Relaxed crystal structures

K2TeSe3 (P213), relaxed in r2SCAN+rVV10:
{"group": "P2_13", "cell": {"a": 9.297}, "sites": [["K", "4a", 0.0593, 0.0593, 0.0593], ["K", "4a", 0.7843, 0.7843, 0.7843], ["Te", "4a", 0.2919, 0.2919, 0.2919], ["Se", "12b", 0.0593, 0.2091, 0.4002]]}

Cs2TeSe3 (P213), relaxed in r2SCAN+rVV10:
{"group": "P2_13", "cell": {"a": 9.474}, "sites": [["Cs", "4a", 0.0404, 0.0404, 0.0404], ["Cs", "4a", 0.7214, 0.7214, 0.7214], ["Te", "4a", 0.3113, 0.3113, 0.3113], ["Se", "12b", 0.1215, 0.17, 0.4305]]}

Rb2TeSe3 (P213), relaxed in r2SCAN+rVV10:
{"group": "P2_13", "cell": {"a": 9.43}, "sites": [["Rb", "4a", 0.0509, 0.0509, 0.0509], ["Rb", "4a", 0.7579, 0.7579, 0.7579], ["Te", "4a", 0.427, 0.427, 0.427], ["Se", "12b", 0.083, 0.2039, 0.4007]]}

Pr2TeSe2 (I-42d), relaxed in r2SCAN+rVV10:
{"group": "I-42d", "cell": {"a": 9.191, "c": 27.426}, "sites": [["Pr", "8c", 0, 0, 0.3306], ["Pr", "8d", 0.8865, 0.25, 0.125], ["Pr", "16e", 0.8564, 0.2699, 0.4581], ["Se", "16e", 0.0718, 0.8211, 0.8963], ["Se", "16e", 0.079, 0.8285, 0.2341], ["Te", "16e", 0.0791, 0.8298, 0.566]]}

Pr2TeSe2 (I-42d), relaxed in r2SCAN+rVV10:
{"group": "I-42d", "cell": {"a": 9.071, "c": 27.944}, "sites": [["Pr", "8c", 0, 0, 0.3369], ["Pr", "8d", 0.8867, 0.25, 0.125], ["Pr", "16e", 0.88, 0.2472, 0.4584], ["Se", "16e", 0.0706, 0.8177, 0.893], ["Te", "16e", 0.0751, 0.8102, 0.2364], ["Se", "16e", 0.0714, 0.8217, 0.5673]]}

Ac2TeSe2 (I-42d), relaxed in r2SCAN:
{"group": "I-42d", "cell": {"a": 9.537, "c": 29.265}, "sites": [["Ac", "8c", 0, 0, 0.3372], ["Ac", "8d", 0.8865, 0.25, 0.125], ["Ac", "16e", 0.8758, 0.248, 0.4591], ["Se", "16e", 0.0705, 0.816, 0.8921], ["Te", "16e", 0.0759, 0.8141, 0.2362], ["Se", "16e", 0.071, 0.8218, 0.5671]]}

Pr2TeSe2 (I-42d), relaxed in r2SCAN+rVV10:
{"group": "I-42d", "cell": {"a": 9.242, "c": 27.067}, "sites": [["Pr", "8c", 0, 0, 0.3317], ["Pr", "8d", 0.87, 0.25, 0.125], ["Pr", "16e", 0.8671, 0.2555, 0.4635], ["Te", "16e", 0.0767, 0.8247, 0.9001], ["Se", "16e", 0.084, 0.837, 0.2322], ["Se", "16e", 0.0659, 0.8258, 0.5675]]}

K5TeSe2 (I4/m), relaxed in r2SCAN:
{"group": "I4/m", "cell": {"a": 13.136, "c": 6.178}, "sites": [["K", "4d", 0, 0.5, 0.25], ["K", "8h", 0.0947, 0.2288, 0], ["K", "8h", 0.7241, 0.5914, 0], ["Te", "4e", 0, 0, 0.2272], ["Se", "8h", 0.1538, 0.6532, 0]]}

Pr2TeSe2 (Pnma), relaxed in r2SCAN:
{"group": "Pnma", "cell": {"a": 12.053, "b": 4.23, "c": 11.533}, "sites": [["Pr", "4c", 0.9899, 0.25, 0.3197], ["Pr", "4c", 0.3108, 0.25, 0.4881], ["Se", "4c", 0.0404, 0.25, 0.8723], ["Se", "4c", 0.8801, 0.25, 0.556], ["Te", "4c", 0.2288, 0.25, 0.1989]]}

Nd4TeSe5 (I-4), relaxed in r2SCAN:
{"group": "I-4", "cell": {"a": 9.061, "c": 27.113}, "sites": [["Nd", "4e", 0, 0, 0.3296], ["Nd", "4f", 0, 0.5, 0.9136], ["Nd", "8g", 0.8852, 0.2496, 0.1272], ["Nd", "8g", 0.8579, 0.2718, 0.4584], ["Nd", "8g", 0.6378, 0.2576, 0.2891], ["Se", "8g", 0.07, 0.8185, 0.8935], ["Se", "8g", 0.4272, 0.8198, 0.853], ["Se", "8g", 0.0796, 0.829, 0.2334], ["Se", "8g", 0.421, 0.8256, 0.5158], ["Te", "8g", 0.0775, 0.827, 0.5672], ["Se", "8g", 0.4313, 0.8237, 0.1853]]}

Nd4TeSe5 (I-4), relaxed in r2SCAN+rVV10:
{"group": "I-4", "cell": {"a": 8.949, "c": 27.188}, "sites": [["Nd", "4e", 0, 0, 0.3373], ["Nd", "4f", 0, 0.5, 0.9166], ["Nd", "8g", 0.8833, 0.2529, 0.1204], ["Nd", "8g", 0.8636, 0.2573, 0.4617], ["Nd", "8g", 0.6198, 0.248, 0.293], ["Se", "8g", 0.0708, 0.8189, 0.8971], ["Se", "8g", 0.4274, 0.818, 0.8583], ["Te", "8g", 0.076, 0.8084, 0.235], ["Se", "8g", 0.4221, 0.8271, 0.5149], ["Se", "8g", 0.0704, 0.823, 0.5656], ["Se", "8g", 0.4283, 0.8223, 0.1817]]}

Nd4TeSe5 (P21/m), relaxed in r2SCAN+rVV10:
{"group": "P2_1/m", "cell": {"a": 11.692, "b": 4.165, "c": 11.254, "beta": 90.4}, "sites": [["Nd", "2e", 0.9827, 0.25, 0.3191], ["Nd", "2e", 0.495, 0.25, 0.1872], ["Nd", "2e", 0.3085, 0.25, 0.5007], ["Nd", "2e", 0.8071, 0.25, 0.0113], ["Se", "2e", 0.0428, 0.25, 0.8721], ["Se", "2e", 0.5419, 0.25, 0.6246], ["Se", "2e", 0.8794, 0.25, 0.5564], ["Se", "2e", 0.3803, 0.25, 0.944], ["Te", "2e", 0.2288, 0.25, 0.2024], ["Se", "2e", 0.7286, 0.25, 0.3023]]}

Nd4TeSe5 (P21/m), relaxed in r2SCAN+rVV10:
{"group": "P2_1/m", "cell": {"a": 7.943, "b": 4.19, "c": 16.481, "beta": 89.93}, "sites": [["Nd", "2e", 0.7442, 0.25, 0.5422], ["Nd", "2e", 0.2676, 0.25, 0.957], ["Nd", "2e", 0.1407, 0.25, 0.1993], ["Nd", "2e", 0.6339, 0.25, 0.289], ["Te", "2e", 0.0048, 0.25, 0.3876], ["Se", "2e", 0.5059, 0.25, 0.1069], ["Se", "2e", 0.877, 0.25, 0.9345], ["Se", "2e", 0.3756, 0.25, 0.572], ["Se", "2e", 0.1512, 0.25, 0.7857], ["Se", "2e", 0.6493, 0.25, 0.7215]]}
